Relaxed structures from a DFT study of a single Rh adatom on Rh(111) with W in a quarter of its top layer

They can include metastable forms and reference structures, such as a clean host or a free molecule. Learned potentials proposed many of the starting structures, and made any amorphous part.

A clean slab (Rh60W4, net moment 6.9 μB), relaxed in r2SCAN+rVV10 with the first 32 atoms held:
64
Lattice="10.7147 0 0 5.3573 9.2792 0 0 0 22.1" pbc="T T F"
Rh 1.339 0.773 2
Rh 4.018 0.773 2
Rh 6.696 0.773 2
Rh 9.375 0.773 2
Rh 2.679 3.093 2
Rh 5.357 3.093 2
Rh 8.036 3.093 2
Rh 10.714 3.093 2
Rh 4.018 5.413 2
Rh 6.696 5.413 2
Rh 9.375 5.413 2
Rh 12.054 5.413 2
Rh 5.357 7.733 2
Rh 8.036 7.733 2
Rh 10.714 7.733 2
Rh 13.393 7.733 2
Rh 2.678 1.547 4.187
Rh 5.357 1.547 4.187
Rh 8.036 1.547 4.187
Rh 10.714 1.547 4.187
Rh 4.018 3.866 4.187
Rh 6.696 3.866 4.187
Rh 9.375 3.866 4.187
Rh 12.054 3.866 4.187
Rh 5.357 6.186 4.187
Rh 8.036 6.186 4.187
Rh 10.714 6.186 4.187
Rh 13.393 6.186 4.187
Rh 6.696 8.506 4.187
Rh 9.375 8.506 4.187
Rh 12.054 8.506 4.187
Rh 14.732 8.506 4.187
Rh 0.005 0.003 6.392
Rh 2.673 0.003 6.392
Rh 5.363 0.003 6.392
Rh 8.03 0.003 6.392
Rh 1.339 2.313 6.392
Rh 4.018 2.32 6.368
Rh 6.696 2.313 6.392
Rh 9.375 2.32 6.368
Rh 2.684 4.643 6.392
Rh 5.352 4.643 6.392
Rh 8.041 4.643 6.392
Rh 10.709 4.643 6.392
Rh 4.018 6.953 6.392
Rh 6.696 6.959 6.368
Rh 9.375 6.953 6.392
Rh 12.054 6.959 6.368
W 1.339 0.773 8.432
W 6.696 0.773 8.432
W 4.018 5.413 8.432
W 9.375 5.413 8.432
Rh 4.018 0.791 8.552
Rh 9.375 0.791 8.552
Rh 2.693 3.084 8.552
Rh 5.342 3.084 8.552
Rh 8.051 3.084 8.552
Rh 10.699 3.084 8.552
Rh 6.696 5.43 8.552
Rh 12.054 5.43 8.552
Rh 5.372 7.724 8.552
Rh 8.021 7.724 8.552
Rh 10.729 7.724 8.552
Rh 13.378 7.724 8.552

A clean slab (Rh60W4), relaxed in PBEsol with the first 32 atoms held:
64
Lattice="10.692 0 0 5.346 9.2596 0 0 0 22.0534" pbc="T T F"
Rh 1.336 0.772 1.996
Rh 4.009 0.772 1.996
Rh 6.682 0.772 1.996
Rh 9.355 0.772 1.996
Rh 2.673 3.087 1.996
Rh 5.346 3.087 1.996
Rh 8.019 3.087 1.996
Rh 10.692 3.087 1.996
Rh 4.009 5.402 1.996
Rh 6.682 5.402 1.996
Rh 9.355 5.402 1.996
Rh 12.028 5.402 1.996
Rh 5.346 7.716 1.996
Rh 8.019 7.716 1.996
Rh 10.692 7.716 1.996
Rh 13.365 7.716 1.996
Rh 2.673 1.543 4.178
Rh 5.346 1.543 4.178
Rh 8.019 1.543 4.178
Rh 10.692 1.543 4.178
Rh 4.009 3.858 4.178
Rh 6.682 3.858 4.178
Rh 9.355 3.858 4.178
Rh 12.028 3.858 4.178
Rh 5.346 6.173 4.178
Rh 8.019 6.173 4.178
Rh 10.692 6.173 4.178
Rh 13.365 6.173 4.178
Rh 6.682 8.488 4.178
Rh 9.355 8.488 4.178
Rh 12.028 8.488 4.178
Rh 14.701 8.488 4.178
Rh 0.005 0.003 6.371
Rh 2.667 0.003 6.371
Rh 5.352 0.003 6.371
Rh 8.013 0.003 6.371
Rh 1.336 2.308 6.371
Rh 4.009 2.315 6.356
Rh 6.682 2.308 6.371
Rh 9.355 2.315 6.356
Rh 2.679 4.633 6.371
Rh 5.34 4.633 6.371
Rh 8.025 4.633 6.371
Rh 10.686 4.633 6.371
Rh 4.009 6.938 6.371
Rh 6.682 6.945 6.356
Rh 9.355 6.938 6.371
Rh 12.028 6.945 6.356
W 1.336 0.772 8.427
W 6.682 0.772 8.427
W 4.009 5.402 8.427
W 9.355 5.402 8.427
Rh 4.009 0.788 8.526
Rh 9.355 0.788 8.526
Rh 2.687 3.078 8.526
Rh 5.331 3.078 8.526
Rh 8.033 3.078 8.526
Rh 10.677 3.078 8.526
Rh 6.682 5.418 8.526
Rh 12.028 5.418 8.526
Rh 5.36 7.708 8.526
Rh 8.004 7.708 8.526
Rh 10.706 7.708 8.526
Rh 13.35 7.708 8.526

A clean slab (Rh60W4), relaxed in RPBE with the first 32 atoms held:
64
Lattice="10.9002 0 0 5.4501 9.4399 0 0 0 22.4828" pbc="T T F"
Rh 1.362 0.787 2.035
Rh 4.087 0.787 2.035
Rh 6.812 0.787 2.035
Rh 9.538 0.787 2.035
Rh 2.725 3.147 2.035
Rh 5.45 3.147 2.035
Rh 8.175 3.147 2.035
Rh 10.9 3.147 2.035
Rh 4.087 5.507 2.035
Rh 6.812 5.507 2.035
Rh 9.538 5.507 2.035
Rh 12.263 5.507 2.035
Rh 5.45 7.867 2.035
Rh 8.175 7.867 2.035
Rh 10.9 7.867 2.035
Rh 13.625 7.867 2.035
Rh 2.725 1.573 4.26
Rh 5.45 1.573 4.26
Rh 8.175 1.573 4.26
Rh 10.9 1.573 4.26
Rh 4.087 3.933 4.26
Rh 6.812 3.933 4.26
Rh 9.537 3.933 4.26
Rh 12.263 3.933 4.26
Rh 5.45 6.293 4.26
Rh 8.175 6.293 4.26
Rh 10.9 6.293 4.26
Rh 13.625 6.293 4.26
Rh 6.812 8.653 4.26
Rh 9.538 8.653 4.26
Rh 12.263 8.653 4.26
Rh 14.988 8.653 4.26
Rh 0.007 0.004 6.501
Rh 2.718 0.004 6.501
Rh 5.457 0.004 6.501
Rh 8.168 0.004 6.501
Rh 1.362 2.352 6.501
Rh 4.087 2.36 6.477
Rh 6.812 2.352 6.501
Rh 9.538 2.36 6.477
Rh 2.732 4.724 6.501
Rh 5.443 4.724 6.501
Rh 8.182 4.724 6.501
Rh 10.893 4.724 6.501
Rh 4.087 7.072 6.501
Rh 6.812 7.08 6.477
Rh 9.537 7.072 6.501
Rh 12.263 7.08 6.477
W 1.362 0.787 8.555
W 6.812 0.787 8.555
W 4.087 5.507 8.555
W 9.538 5.507 8.555
Rh 4.087 0.805 8.698
Rh 9.538 0.805 8.698
Rh 2.741 3.138 8.698
Rh 5.434 3.138 8.698
Rh 8.191 3.138 8.698
Rh 10.884 3.138 8.698
Rh 6.812 5.525 8.698
Rh 12.263 5.525 8.698
Rh 5.466 7.858 8.698
Rh 8.159 7.858 8.698
Rh 10.916 7.858 8.698
Rh 13.609 7.858 8.698
